Relaxed structures from a DFT study of a Si vacancy near the interface of pseudomorphic Si0.75Ge0.25 on Si(001)

They can include metastable forms and reference structures, such as a clean host or a free molecule. Learned potentials proposed many of the starting structures, and made any amorphous part.

A periodic cell (Ge30Si209, charge +2), relaxed in HSE06:
239
Lattice="12.174 0 0 0 12.174 0 0 0 32.9198" pbc="T T T"
Si 7.915 0.588 0.681
Si 11.561 1.851 0.691
Si 3.035 3.027 0.705
Si 6.678 4.282 0.683
Ge 10.344 5.467 0.717
Si 1.829 6.68 0.708
Si 5.468 7.919 0.703
Ge 9.118 9.119 0.719
Ge 0.628 10.299 0.69
Si 4.269 11.557 0.709
Ge 0.004 0.021 2.086
Si 3.658 1.21 2.069
Ge 7.309 2.435 2.072
Si 10.972 3.622 2.112
Si 2.403 4.843 2.057
Si 6.106 6.102 2.05
Si 9.748 7.29 2.133
Si 1.227 8.473 2.111
Si 4.854 9.731 2.082
Si 8.469 10.97 2.084
Si 5.468 1.788 3.449
Ge 4.245 5.499 3.43
Si 1.869 0.601 3.462
Si 9.156 3.017 3.479
Si 0.608 4.273 3.469
Si 7.898 6.692 3.45
Si 11.581 7.883 3.481
Si 3.044 9.126 3.465
Si 6.67 10.336 3.453
Ge 10.298 11.558 3.506
Si 3.604 7.312 4.845
Si 7.295 8.507 4.792
Si 10.974 9.7 4.831
Si 2.452 10.968 4.818
Si 6.09 12.168 4.819
Si 9.723 1.25 4.903
Ge 1.206 2.409 4.871
Ge 4.868 3.62 4.857
Ge 8.532 4.848 4.875
Si 0 6.068 4.864
Si 7.87 0.607 6.233
Si 1.819 6.672 6.23
Ge 5.479 7.871 6.203
Ge 9.137 9.066 6.204
Ge 0.626 10.354 6.228
Si 4.286 11.585 6.193
Si 11.534 1.821 6.289
Si 3.054 3.061 6.298
Si 6.665 4.227 6.301
Si 10.374 5.46 6.265
Si 3.566 1.168 7.547
Si 0.015 0.02 7.635
Si 7.347 2.418 7.616
Si 10.942 3.647 7.638
Si 2.41 4.866 7.636
Si 6.081 6.052 7.638
Si 9.721 7.248 7.629
Si 1.21 8.484 7.588
Ge 4.891 9.771 7.606
Ge 8.562 10.968 7.616
Si 1.849 0.612 9.03
Si 9.107 3.046 9.037
Si 0.597 4.255 9.015
Si 4.283 5.355 8.977
Si 7.889 6.699 8.98
Ge 11.555 7.916 9.012
Ge 3.02 9.101 9
Si 6.683 10.483 8.99
Si 10.392 11.589 9.036
Ge 6.046 0.292 10.256
Si 9.743 1.226 10.379
Si 1.25 2.449 10.368
Si 4.897 3.591 10.431
Si 8.481 4.89 10.364
Si 0.025 6.074 10.391
Ge 3.676 7.213 10.425
Ge 7.298 8.587 10.378
Si 10.958 9.77 10.415
Si 2.386 10.949 10.384
Ge 10.323 5.522 11.748
Ge 4.228 11.644 11.716
Si 7.922 0.69 11.751
Ge 11.595 1.802 11.768
Si 3.047 3.021 11.764
Si 6.713 4.252 11.763
Si 1.809 6.66 11.797
Si 5.506 7.885 11.786
Si 9.135 9.188 11.778
Si 0.607 10.34 11.78
Si 9.694 7.357 13.141
Si 1.243 8.524 13.125
Si 8.499 11.001 13.125
Si 3.604 1.24 13.177
Si 7.336 2.47 13.155
Ge 10.958 3.67 13.188
Si 2.465 4.868 13.153
Si 6.091 6.079 13.161
Ge 4.898 9.745 13.156
Si 0.011 12.133 13.171
Si 1.817 0.572 14.537
Ge 5.479 1.841 14.537
Si 0.659 4.255 14.525
Si 4.271 5.484 14.53
Si 7.913 6.707 14.527
Ge 11.554 7.954 14.511
Si 3.023 9.132 14.532
Si 6.734 10.377 14.547
Si 10.334 11.577 14.502
Si 9.105 3.085 14.562
Ge 9.72 1.226 15.923
Ge 1.231 2.423 15.932
Si 4.877 3.692 15.932
Si 8.515 4.902 15.918
Ge 0.026 6.081 15.928
Si 3.668 7.317 15.894
Si 7.31 8.532 15.897
Si 10.933 9.786 15.912
Si 2.431 10.945 15.91
Si 6.083 12.16 15.931
Si 7.878 0.6 17.312
Si 11.558 1.833 17.327
Si 3.081 3.062 17.307
Si 6.701 4.284 17.286
Si 10.332 5.473 17.299
Si 1.871 6.718 17.299
Si 5.486 7.928 17.263
Si 9.128 9.136 17.274
Si 0.597 10.366 17.272
Si 4.251 11.56 17.277
Si 3.663 1.219 18.648
Si 7.298 2.448 18.649
Si 6.088 6.107 18.643
Si 9.741 7.314 18.643
Si 1.217 8.541 18.64
Si 4.867 9.742 18.641
Si 0.001 0.002 18.659
Si 10.948 3.661 18.667
Si 2.448 4.883 18.658
Si 8.513 10.95 18.654
Si 1.832 0.616 20.008
Si 5.481 1.831 20.014
Si 9.123 3.045 20.017
Si 0.612 4.274 20.009
Si 4.271 5.491 20.015
Si 7.914 6.707 20.006
Si 11.569 7.919 20.002
Si 3.042 9.141 20.006
Si 6.69 10.345 20.012
Si 10.344 11.562 20.01
Si 6.09 0.002 21.37
Si 9.736 1.216 21.37
Si 1.219 2.443 21.366
Si 4.871 3.659 21.372
Si 8.517 4.877 21.368
Si 0 6.096 21.369
Si 3.65 7.314 21.369
Si 7.302 8.525 21.374
Si 10.956 9.74 21.369
Si 2.439 10.965 21.37
Si 7.914 0.607 22.732
Si 11.566 1.829 22.725
Si 3.043 3.05 22.728
Si 6.696 4.264 22.732
Si 10.347 5.482 22.726
Si 1.826 6.702 22.73
Si 5.476 7.917 22.732
Si 9.131 9.132 22.731
Si 0.61 10.352 22.727
Si 4.263 11.57 22.731
Si -0.001 0.004 24.087
Si 3.651 1.222 24.088
Si 7.305 2.435 24.089
Si 10.955 3.654 24.086
Si 2.432 4.874 24.089
Si 6.084 6.089 24.091
Si 9.738 7.305 24.09
Si 1.216 8.527 24.09
Si 4.87 9.743 24.09
Si 8.523 10.957 24.093
Si 1.825 0.612 25.447
Si 5.478 1.826 25.448
Si 9.131 3.042 25.448
Si 0.607 4.263 25.448
Si 4.259 5.478 25.448
Si 7.913 6.694 25.449
Si 11.564 7.914 25.449
Si 3.043 9.134 25.448
Si 6.695 10.347 25.451
Si 10.349 11.567 25.451
Si 6.083 -0.001 26.809
Si 9.739 1.218 26.813
Si 1.216 2.437 26.809
Si 4.868 3.651 26.807
Si 8.518 4.865 26.808
Si 12.171 6.087 26.809
Si 3.65 7.305 26.805
Si 7.305 8.52 26.808
Si 10.956 9.74 26.809
Si 2.434 10.959 26.807
Si 7.909 0.606 28.168
Si 11.566 1.827 28.173
Si 3.044 3.043 28.168
Si 6.691 4.255 28.169
Si 10.344 5.472 28.167
Si 1.826 6.696 28.166
Si 5.478 7.908 28.163
Si 9.13 9.13 28.169
Si 0.61 10.347 28.166
Si 4.258 11.565 28.17
Si 3.65 1.218 29.532
Si 7.297 2.429 29.531
Si 10.955 3.652 29.536
Si 2.435 4.87 29.525
Si 6.078 6.08 29.526
Si 9.732 7.298 29.524
Si 1.22 8.522 29.527
Si 4.87 9.732 29.521
Si 8.519 10.956 29.53
Si 0.002 12.171 29.528
Si 1.825 0.605 30.891
Si 5.472 1.823 30.899
Si 9.124 3.034 30.889
Si 0.615 4.261 30.889
Si 4.255 5.476 30.895
Si 7.903 6.691 30.881
Si 11.563 7.902 30.875
Si 3.052 9.12 30.887
Si 6.69 10.344 30.885
Si 10.35 11.566 30.885
Si 8.495 4.859 32.235
Si 0.019 6.094 32.245
Si 7.272 8.509 32.239
Si 10.948 9.725 32.221
Si 2.472 10.956 32.237
Si 9.741 1.212 32.255
Si 1.218 2.433 32.251
Si 4.854 3.649 32.259
Si 3.648 7.298 32.264
Si 6.084 12.165 32.253

A periodic cell (Ge30Si209, charge +1, net moment 1 μB), relaxed in HSE06:
239
Lattice="12.174 0 0 0 12.174 0 0 0 32.9198" pbc="T T T"
Si 7.909 0.588 0.683
Si 11.552 1.851 0.687
Si 3.027 3.03 0.71
Si 6.671 4.284 0.685
Ge 10.332 5.472 0.711
Si 1.817 6.678 0.705
Si 5.461 7.92 0.702
Ge 9.114 9.122 0.718
Ge 0.62 10.296 0.688
Si 4.262 11.557 0.713
Ge -0.001 0.02 2.079
Si 3.647 1.209 2.072
Ge 7.301 2.435 2.072
Si 10.963 3.63 2.1
Si 2.394 4.848 2.061
Si 6.097 6.104 2.053
Si 9.745 7.295 2.135
Si 1.215 8.467 2.11
Si 4.844 9.727 2.084
Si 8.461 10.967 2.088
Ge 4.238 5.504 3.438
Si 7.893 6.703 3.447
Si 1.851 0.601 3.458
Si 5.46 1.789 3.45
Si 9.153 3.019 3.471
Si 0.589 4.275 3.462
Si 11.573 7.885 3.494
Si 3.028 9.12 3.461
Si 6.66 10.333 3.457
Ge 10.295 11.554 3.501
Si 7.282 8.506 4.806
Si 10.964 9.704 4.846
Si 2.446 10.962 4.805
Si 6.067 12.161 4.818
Si 9.729 1.252 4.892
Ge 1.198 2.423 4.858
Ge 4.845 3.618 4.86
Ge 8.542 4.859 4.859
Si 0.004 6.067 4.874
Si 3.602 7.319 4.856
Si 7.869 0.602 6.206
Si 1.829 6.659 6.249
Ge 5.47 7.882 6.233
Ge 9.119 9.081 6.221
Ge 0.624 10.357 6.231
Si 4.243 11.598 6.178
Si 11.533 1.818 6.284
Si 3.025 3.027 6.283
Si 6.662 4.26 6.269
Si 10.372 5.466 6.273
Si 7.43 2.466 7.523
Si 0.023 0.025 7.647
Si 3.671 1.203 7.574
Si 10.952 3.647 7.639
Si 2.439 4.836 7.639
Si 9.713 7.256 7.638
Si 1.216 8.482 7.592
Ge 4.879 9.809 7.612
Ge 8.537 10.99 7.638
Si 6.071 6.043 7.657
Si 1.883 0.608 8.988
Si 9.109 3.062 9.046
Si 0.616 4.242 9.019
Si 4.327 5.226 9.011
Si 7.875 6.729 8.991
Ge 11.558 7.916 9.014
Ge 3.034 9.072 9.01
Si 6.63 10.605 9.017
Si 10.387 11.6 9.032
Ge 5.995 0.495 10.313
Si 9.738 1.23 10.389
Si 1.281 2.425 10.362
Si 5.005 3.332 10.401
Si 8.468 4.907 10.374
Si 0.035 6.067 10.389
Ge 3.706 7.144 10.406
Ge 7.271 8.654 10.367
Si 10.958 9.777 10.414
Si 2.403 10.951 10.37
Ge 10.327 5.52 11.745
Ge 4.233 11.641 11.732
Si 7.923 0.695 11.78
Ge 11.609 1.801 11.756
Si 3.083 3.006 11.757
Si 6.705 4.233 11.772
Si 1.827 6.65 11.791
Si 5.508 7.88 11.783
Si 9.13 9.195 11.774
Si 0.62 10.344 11.769
Si 2.484 4.849 13.138
Si 9.694 7.36 13.132
Si 1.254 8.52 13.112
Si 8.506 11.004 13.134
Si 3.595 1.23 13.19
Si 7.364 2.48 13.181
Ge 10.97 3.667 13.184
Si 6.102 6.069 13.152
Ge 4.897 9.74 13.153
Si 0.015 12.131 13.167
Si 1.812 0.568 14.548
Ge 5.485 1.838 14.535
Si 0.674 4.254 14.516
Si 4.278 5.485 14.525
Si 7.916 6.704 14.524
Ge 11.561 7.955 14.498
Si 3.027 9.129 14.533
Si 6.735 10.369 14.547
Si 10.341 11.572 14.505
Si 9.127 3.09 14.579
Ge 9.732 1.222 15.929
Ge 1.232 2.424 15.934
Si 4.882 3.691 15.928
Si 8.526 4.907 15.924
Ge 0.033 6.079 15.917
Si 3.67 7.313 15.891
Si 7.317 8.528 15.896
Si 10.942 9.781 15.91
Si 2.432 10.939 15.912
Si 6.087 12.156 15.929
Si 7.883 0.597 17.31
Si 11.564 1.832 17.334
Si 3.085 3.062 17.305
Si 6.706 4.283 17.284
Si 10.343 5.477 17.299
Si 1.874 6.716 17.296
Si 5.489 7.926 17.26
Si 9.134 9.134 17.272
Si 0.601 10.361 17.276
Si 4.255 11.558 17.276
Si 3.666 1.217 18.645
Si 7.301 2.446 18.646
Si 6.091 6.105 18.641
Si 9.747 7.315 18.644
Si 1.222 8.536 18.641
Si 4.871 9.739 18.639
Si 10.951 3.662 18.668
Si 2.45 4.881 18.657
Si 8.519 10.948 18.652
Si 0.006 12.173 18.662
Si 1.836 0.615 20.009
Si 5.483 1.83 20.012
Si 9.124 3.045 20.017
Si 0.615 4.273 20.01
Si 4.272 5.49 20.013
Si 7.917 6.706 20.004
Si 11.573 7.918 20.005
Si 3.046 9.14 20.005
Si 6.693 10.344 20.009
Si 10.347 11.562 20.01
Si 6.091 0.001 21.368
Si 9.738 1.216 21.369
Si 1.22 2.441 21.366
Si 4.872 3.657 21.37
Si 8.518 4.876 21.368
Si 0.002 6.094 21.37
Si 3.652 7.313 21.369
Si 7.304 8.523 21.372
Si 10.958 9.739 21.37
Si 2.442 10.963 21.37
Si 7.914 0.606 22.731
Si 11.566 1.829 22.725
Si 3.044 3.049 22.728
Si 6.696 4.263 22.731
Si 10.347 5.481 22.726
Si 1.827 6.702 22.73
Si 5.477 7.916 22.731
Si 9.131 9.131 22.73
Si 0.611 10.352 22.727
Si 4.265 11.57 22.73
Si -0.001 0.003 24.087
Si 3.651 1.221 24.087
Si 7.304 2.434 24.088
Si 10.954 3.653 24.086
Si 2.432 4.873 24.088
Si 6.083 6.088 24.09
Si 9.737 7.303 24.089
Si 1.216 8.526 24.09
Si 4.87 9.742 24.09
Si 8.522 10.956 24.092
Si 1.824 0.612 25.447
Si 5.476 1.826 25.447
Si 9.129 3.041 25.447
Si 0.605 4.262 25.448
Si 4.257 5.478 25.448
Si 7.911 6.693 25.448
Si 11.563 7.914 25.449
Si 3.042 9.134 25.447
Si 6.694 10.347 25.45
Si 10.348 11.567 25.45
Si 9.735 1.217 26.812
Si 1.213 2.436 26.809
Si 4.864 3.65 26.806
Si 8.514 4.864 26.808
Si 12.168 6.086 26.809
Si 3.647 7.305 26.804
Si 7.302 8.519 26.808
Si 10.954 9.739 26.809
Si 2.432 10.959 26.807
Si 6.081 12.172 26.808
Si 7.905 0.607 28.168
Si 11.562 1.826 28.172
Si 3.041 3.043 28.169
Si 6.687 4.255 28.169
Si 10.34 5.471 28.166
Si 1.823 6.696 28.166
Si 5.474 7.908 28.162
Si 9.126 9.13 28.168
Si 0.608 10.347 28.166
Si 4.255 11.565 28.171
Si 3.646 1.218 29.533
Si 7.291 2.428 29.531
Si 10.949 3.65 29.535
Si 2.43 4.87 29.526
Si 6.071 6.081 29.525
Si 9.727 7.297 29.521
Si 1.216 8.522 29.526
Si 4.867 9.732 29.521
Si 8.515 10.956 29.529
Si -0.001 12.171 29.528
Si 1.821 0.605 30.893
Si 5.467 1.823 30.901
Si 9.116 3.035 30.889
Si 0.608 4.26 30.888
Si 4.248 5.476 30.896
Si 7.895 6.693 30.878
Si 11.557 7.903 30.872
Si 3.048 9.12 30.887
Si 6.686 10.345 30.886
Si 10.345 11.567 30.884
Si 8.485 4.863 32.232
Si 0.01 6.092 32.24
Si 7.267 8.508 32.24
Si 10.944 9.725 32.218
Si 2.466 10.955 32.238
Si 9.733 1.212 32.254
Si 1.212 2.434 32.252
Si 4.847 3.65 32.261
Si 3.64 7.298 32.265
Si 6.078 12.164 32.256

A periodic cell (Ge30Si209), relaxed in HSE06:
239
Lattice="12.174 0 0 0 12.174 0 0 0 32.9198" pbc="T T T"
Si 7.917 0.59 0.684
Si 11.562 1.853 0.691
Si 3.033 3.037 0.709
Si 6.681 4.288 0.686
Ge 10.345 5.477 0.719
Si 1.817 6.692 0.706
Si 5.468 7.924 0.688
Ge 9.13 9.119 0.713
Ge 0.626 10.301 0.695
Si 4.266 11.561 0.711
Si 6.112 6.12 2.042
Ge -0.001 0.021 2.086
Si 3.653 1.216 2.071
Ge 7.314 2.439 2.074
Si 10.979 3.633 2.106
Si 2.394 4.861 2.053
Si 9.754 7.302 2.142
Si 1.223 8.476 2.126
Si 4.848 9.724 2.074
Si 8.479 10.962 2.079
Si 5.467 1.794 3.445
Ge 4.239 5.538 3.406
Si 6.675 10.312 3.429
Si 1.854 0.611 3.458
Si 9.172 3.023 3.471
Si 0.607 4.279 3.472
Si 7.906 6.697 3.451
Si 11.58 7.89 3.512
Si 3.04 9.14 3.474
Ge 10.297 11.56 3.51
Ge 4.849 3.664 4.812
Si 7.291 8.502 4.806
Si 2.468 10.99 4.819
Si 6.103 12.137 4.775
Si 9.719 1.25 4.901
Ge 1.209 2.424 4.875
Ge 8.524 4.85 4.862
Si 0.003 6.062 4.892
Si 3.608 7.33 4.86
Si 10.971 9.716 4.864
Si 7.848 0.649 6.189
Si 6.663 4.218 6.248
Ge 5.479 7.88 6.244
Ge 9.116 9.097 6.236
Ge 0.645 10.374 6.242
Si 4.293 11.634 6.165
Si 11.533 1.822 6.289
Si 3.068 3.031 6.26
Si 10.356 5.451 6.276
Si 1.837 6.655 6.256
Si 4.052 1.342 7.56
Si 6.894 2.295 7.574
Si 2.421 4.81 7.64
Si 6.055 6.003 7.641
Si 9.699 7.25 7.637
Si 1.23 8.488 7.596
Ge 4.91 9.835 7.609
Ge 8.551 11.041 7.626
Si 0.133 0.074 7.661
Si 10.826 3.603 7.66
Si 2.095 0.68 8.951
Si 8.861 2.976 8.96
Si 0.557 4.213 8.998
Si 4.321 5.173 9.025
Si 7.849 6.715 8.987
Ge 11.556 7.915 9.007
Ge 3.061 9.078 9.01
Si 6.646 10.654 9.038
Si 10.438 11.631 9.02
Si 1.303 2.424 10.347
Si 8.421 4.859 10.344
Ge 5.965 0.509 10.417
Si 9.686 1.244 10.357
Si 0.023 6.052 10.375
Ge 3.711 7.122 10.398
Ge 7.261 8.662 10.36
Si 10.96 9.787 10.401
Si 2.439 10.978 10.357
Si 4.999 3.265 10.462
Ge 11.593 1.798 11.709
Ge 10.299 5.492 11.709
Si 0.631 10.361 11.742
Si 7.93 0.675 11.815
Si 3.064 3.018 11.794
Si 6.686 4.232 11.797
Si 1.819 6.645 11.78
Si 5.504 7.874 11.786
Si 9.129 9.193 11.764
Ge 4.232 11.617 11.789
Si 9.684 7.342 13.108
Si 1.254 8.527 13.091
Si 0 12.136 13.147
Si 3.571 1.225 13.213
Si 7.367 2.477 13.194
Ge 10.97 3.659 13.163
Si 2.47 4.859 13.155
Si 6.096 6.07 13.165
Ge 4.888 9.715 13.181
Si 8.506 10.985 13.151
Ge 5.478 1.834 14.54
Si 0.659 4.257 14.518
Si 4.269 5.49 14.537
Si 7.915 6.704 14.525
Ge 11.555 7.951 14.473
Si 3.014 9.115 14.543
Si 10.342 11.563 14.506
Si 1.787 0.567 14.554
Si 9.134 3.087 14.579
Si 6.731 10.355 14.56
Ge 9.732 1.217 15.928
Ge 1.218 2.425 15.938
Si 4.877 3.689 15.931
Si 8.528 4.905 15.923
Ge 0.022 6.084 15.913
Si 3.658 7.308 15.906
Si 7.317 8.52 15.906
Si 10.942 9.77 15.905
Si 2.418 10.934 15.913
Si 6.082 12.151 15.932
Si 7.881 0.594 17.309
Si 11.557 1.831 17.339
Si 3.077 3.059 17.305
Si 6.705 4.281 17.282
Si 10.338 5.48 17.302
Si 1.862 6.71 17.302
Si 5.484 7.922 17.266
Si 9.134 9.131 17.275
Si 0.594 10.351 17.279
Si 4.245 11.554 17.274
Si 3.661 1.214 18.644
Si 7.299 2.445 18.645
Si 6.088 6.101 18.643
Si 9.745 7.314 18.649
Si 1.218 8.531 18.647
Si 4.867 9.738 18.64
Si 10.946 3.663 18.67
Si 2.443 4.876 18.66
Si 8.518 10.947 18.652
Si 0.002 12.168 18.663
Si 1.833 0.611 20.009
Si 5.48 1.828 20.01
Si 9.12 3.045 20.018
Si 0.61 4.269 20.014
Si 4.269 5.486 20.013
Si 7.914 6.705 20.006
Si 11.57 7.916 20.01
Si 3.044 9.137 20.007
Si 6.691 10.343 20.008
Si 10.345 11.56 20.013
Si 6.091 0.001 21.367
Si 9.736 1.216 21.37
Si 1.218 2.438 21.367
Si 4.87 3.655 21.369
Si 8.516 4.876 21.37
Si 0.001 6.092 21.374
Si 3.651 7.31 21.37
Si 7.302 8.523 21.373
Si 10.957 9.739 21.373
Si 2.441 10.961 21.371
Si 7.913 0.606 22.731
Si 11.565 1.827 22.727
Si 3.043 3.048 22.728
Si 6.694 4.263 22.731
Si 10.346 5.48 22.728
Si 1.827 6.7 22.732
Si 5.477 7.915 22.732
Si 9.13 9.131 22.732
Si 0.611 10.352 22.729
Si 4.265 11.569 22.73
Si 0 0.003 24.089
Si 3.652 1.221 24.088
Si 7.304 2.434 24.089
Si 10.955 3.653 24.088
Si 2.433 4.872 24.089
Si 6.084 6.088 24.091
Si 9.738 7.304 24.091
Si 1.217 8.526 24.091
Si 4.871 9.742 24.09
Si 8.522 10.957 24.093
Si 1.826 0.613 25.448
Si 5.478 1.826 25.448
Si 9.13 3.042 25.448
Si 0.607 4.263 25.448
Si 4.259 5.478 25.449
Si 7.912 6.694 25.45
Si 11.564 7.915 25.449
Si 3.044 9.134 25.448
Si 6.695 10.348 25.451
Si 10.348 11.568 25.451
Si 6.085 0 26.81
Si 9.739 1.22 26.813
Si 1.216 2.438 26.81
Si 4.868 3.651 26.808
Si 8.517 4.865 26.809
Si 12.171 6.088 26.809
Si 3.651 7.306 26.805
Si 7.305 8.521 26.808
Si 10.957 9.741 26.81
Si 2.436 10.961 26.808
Si 7.909 0.61 28.17
Si 11.566 1.829 28.173
Si 3.043 3.043 28.17
Si 6.69 4.257 28.171
Si 10.344 5.473 28.167
Si 1.827 6.697 28.165
Si 5.478 7.909 28.163
Si 9.129 9.133 28.168
Si 0.611 10.35 28.166
Si 4.259 11.567 28.172
Si 0.005 0 29.528
Si 3.651 1.22 29.535
Si 7.296 2.432 29.535
Si 10.954 3.653 29.537
Si 2.433 4.871 29.526
Si 6.076 6.083 29.527
Si 9.732 7.3 29.52
Si 1.221 8.524 29.524
Si 4.872 9.734 29.522
Si 8.522 10.961 29.53
Si 1.826 0.607 30.894
Si 5.473 1.826 30.904
Si 9.123 3.039 30.892
Si 0.613 4.265 30.891
Si 4.252 5.478 30.895
Si 7.902 6.695 30.879
Si 11.563 7.906 30.868
Si 3.052 9.124 30.886
Si 6.693 10.35 30.885
Si 10.353 11.571 30.886
Si 8.496 4.868 32.237
Si 0.014 6.101 32.241
Si 7.279 8.515 32.236
Si 10.956 9.727 32.216
Si 2.47 10.956 32.24
Si 9.742 1.216 32.256
Si 1.218 2.437 32.252
Si 4.854 3.655 32.263
Si 3.643 7.301 32.261
Si 6.085 12.167 32.258

A periodic cell (Ge30Si209, charge -2), relaxed in HSE06:
239
Lattice="12.174 0 0 0 12.174 0 0 0 32.9198" pbc="T T T"
Si 7.886 0.59 0.712
Si 11.522 1.845 0.732
Si 3.009 3.021 0.734
Si 6.654 4.272 0.713
Si 1.8 6.669 0.722
Si 5.448 7.913 0.722
Ge 0.582 10.305 0.737
Si 4.237 11.558 0.74
Ge 10.307 5.453 0.75
Ge 9.092 9.101 0.76
Si 3.626 1.207 2.112
Ge 7.273 2.429 2.12
Si 2.37 4.84 2.082
Si 6.082 6.097 2.076
Si 1.196 8.455 2.129
Si 4.828 9.722 2.102
Si 8.445 10.965 2.11
Ge 12.115 0.022 2.152
Si 10.911 3.613 2.162
Si 9.697 7.26 2.187
Ge 4.221 5.491 3.449
Si 1.819 0.608 3.498
Si 5.434 1.779 3.504
Si 0.563 4.264 3.484
Si 7.858 6.629 3.527
Si 11.548 7.87 3.506
Si 3.008 9.123 3.479
Si 6.647 10.334 3.468
Si 9.104 3.001 3.559
Ge 10.216 11.588 3.592
Si 7.275 8.499 4.801
Si 10.951 9.698 4.848
Si 2.447 10.965 4.834
Ge 1.139 2.426 4.907
Ge 4.826 3.632 4.901
Si 12.125 6.049 4.896
Si 3.584 7.312 4.858
Si 6.088 12.147 4.859
Si 9.553 1.24 5.05
Ge 8.396 4.766 5.018
Si 1.794 6.661 6.242
Ge 5.462 7.886 6.219
Ge 9.122 9.064 6.217
Ge 0.606 10.372 6.233
Si 4.244 11.637 6.189
Si 11.456 1.819 6.313
Si 2.993 3.019 6.287
Si 10.323 5.41 6.298
Si 7.664 0.733 6.451
Si 6.553 4.041 6.508
Si 3.973 1.336 7.591
Si 2.397 4.852 7.635
Si 6.037 6.037 7.624
Si 9.703 7.229 7.635
Si 1.216 8.501 7.586
Ge 4.92 9.822 7.597
Ge 8.561 10.989 7.599
Si 0.085 0.066 7.657
Si 10.79 3.588 7.715
Si 6.437 2.17 8.228
Si 2.029 0.707 8.912
Si 8.835 2.928 9.011
Si 0.548 4.239 8.993
Si 4.248 5.436 9.013
Si 7.883 6.616 8.979
Ge 11.557 7.916 9
Ge 3.034 9.168 8.985
Si 6.759 10.38 9.023
Si 10.424 11.608 9.015
Ge 6.261 0.276 10.111
Si 5.094 3.552 10.146
Si 1.345 2.467 10.32
Si 2.447 11.051 10.326
Si 9.767 1.242 10.368
Si 8.502 4.822 10.363
Si 0.049 6.076 10.376
Ge 3.676 7.288 10.395
Ge 7.34 8.498 10.363
Si 10.99 9.787 10.396
Si 3.221 3.076 11.609
Ge 4.369 11.696 11.598
Ge 11.667 1.808 11.699
Si 6.685 4.288 11.73
Ge 10.342 5.519 11.717
Si 0.671 10.377 11.727
Si 7.988 0.622 11.757
Si 1.839 6.685 11.777
Si 5.526 7.888 11.783
Si 9.17 9.175 11.761
Si 3.675 1.275 13.062
Si 7.362 2.472 13.078
Ge 11.008 3.663 13.141
Si 2.536 4.848 13.065
Si 9.731 7.353 13.123
Si 1.28 8.553 13.091
Ge 4.936 9.796 13.09
Si 8.563 10.985 13.138
Si 0.055 12.149 13.135
Si 6.124 6.08 13.152
Si 1.893 0.593 14.457
Ge 5.518 1.849 14.484
Si 9.128 3.086 14.499
Si 0.721 4.262 14.459
Si 4.293 5.495 14.504
Si 7.937 6.722 14.511
Ge 11.593 7.972 14.483
Si 3.079 9.152 14.489
Si 6.764 10.374 14.526
Si 10.394 11.567 14.491
Ge 9.749 1.235 15.881
Ge 1.276 2.426 15.875
Si 4.905 3.693 15.893
Si 8.55 4.899 15.879
Ge 0.072 6.079 15.878
Si 3.692 7.328 15.861
Si 7.341 8.541 15.885
Si 10.979 9.79 15.907
Si 2.472 10.964 15.861
Si 6.114 12.171 15.895
Si 5.51 7.931 17.242
Si 0.646 10.377 17.247
Si 4.283 11.569 17.247
Si 7.908 0.607 17.28
Si 11.595 1.841 17.279
Si 3.11 3.066 17.276
Si 6.73 4.286 17.252
Si 10.369 5.477 17.257
Si 1.9 6.727 17.272
Si 9.158 9.147 17.259
Si 0.026 0.012 18.63
Si 3.685 1.223 18.624
Si 7.321 2.452 18.623
Si 10.977 3.664 18.633
Si 2.472 4.886 18.631
Si 6.111 6.105 18.619
Si 9.768 7.313 18.615
Si 1.248 8.546 18.619
Si 4.889 9.746 18.618
Si 8.537 10.96 18.635
Si 1.852 0.622 19.989
Si 5.501 1.834 19.995
Si 9.147 3.05 19.991
Si 0.633 4.279 19.987
Si 4.291 5.491 19.996
Si 7.936 6.709 19.984
Si 11.591 7.925 19.98
Si 3.066 9.145 19.992
Si 6.709 10.351 19.994
Si 10.368 11.572 19.99
Si 6.102 0.005 21.357
Si 9.751 1.222 21.355
Si 1.232 2.446 21.352
Si 4.884 3.659 21.358
Si 8.533 4.878 21.351
Si 0.015 6.099 21.352
Si 3.666 7.314 21.357
Si 7.316 8.525 21.357
Si 10.969 9.744 21.352
Si 2.451 10.968 21.356
Si 7.925 0.61 22.721
Si 11.577 1.833 22.716
Si 3.053 3.052 22.72
Si 6.709 4.265 22.721
Si 10.359 5.485 22.715
Si 1.837 6.704 22.72
Si 5.489 7.917 22.722
Si 9.141 9.135 22.719
Si 0.619 10.354 22.717
Si 4.272 11.573 22.722
Si 0.002 0.004 24.082
Si 3.654 1.222 24.085
Si 7.308 2.435 24.084
Si 10.959 3.656 24.081
Si 2.436 4.873 24.085
Si 6.089 6.088 24.086
Si 9.742 7.306 24.084
Si 1.219 8.527 24.084
Si 4.873 9.742 24.085
Si 8.525 10.957 24.087
Si 1.825 0.611 25.449
Si 5.478 1.826 25.448
Si 9.132 3.043 25.447
Si 0.608 4.263 25.45
Si 4.26 5.478 25.449
Si 7.914 6.695 25.449
Si 11.565 7.915 25.449
Si 3.043 9.133 25.448
Si 6.695 10.348 25.45
Si 10.349 11.567 25.45
Si 9.732 1.216 26.816
Si 1.208 2.433 26.816
Si 4.86 3.648 26.813
Si 8.512 4.864 26.813
Si 12.165 6.086 26.815
Si 3.643 7.303 26.811
Si 7.297 8.519 26.814
Si 10.95 9.738 26.815
Si 2.427 10.957 26.814
Si 6.076 12.171 26.815
Si 7.9 0.605 28.177
Si 11.555 1.822 28.184
Si 3.033 3.04 28.179
Si 6.683 4.254 28.177
Si 10.335 5.47 28.177
Si 1.817 6.693 28.178
Si 5.466 7.909 28.174
Si 9.12 9.13 28.179
Si 0.6 10.344 28.179
Si 4.247 11.564 28.183
Si 7.28 2.425 29.544
Si 10.938 3.646 29.549
Si 2.417 4.864 29.542
Si 6.062 6.078 29.538
Si 9.716 7.294 29.536
Si 1.204 8.516 29.545
Si 4.852 9.73 29.54
Si 8.503 10.954 29.545
Si 12.158 12.164 29.547
Si 3.63 1.214 29.551
Si 1.802 0.602 30.918
Si 5.453 1.82 30.918
Si 9.104 3.031 30.907
Si 0.593 4.253 30.911
Si 4.237 5.47 30.91
Si 7.884 6.689 30.898
Si 11.543 7.896 30.895
Si 3.03 9.12 30.913
Si 6.672 10.344 30.905
Si 10.328 11.558 30.911
Si 9.714 1.208 32.28
Si 1.184 2.426 32.286
Si 4.83 3.644 32.283
Si 8.466 4.855 32.256
Si 12.159 6.081 32.269
Si 3.626 7.291 32.283
Si 7.254 8.506 32.26
Si 10.922 9.711 32.252
Si 2.436 10.952 32.273
Si 6.058 12.163 32.28
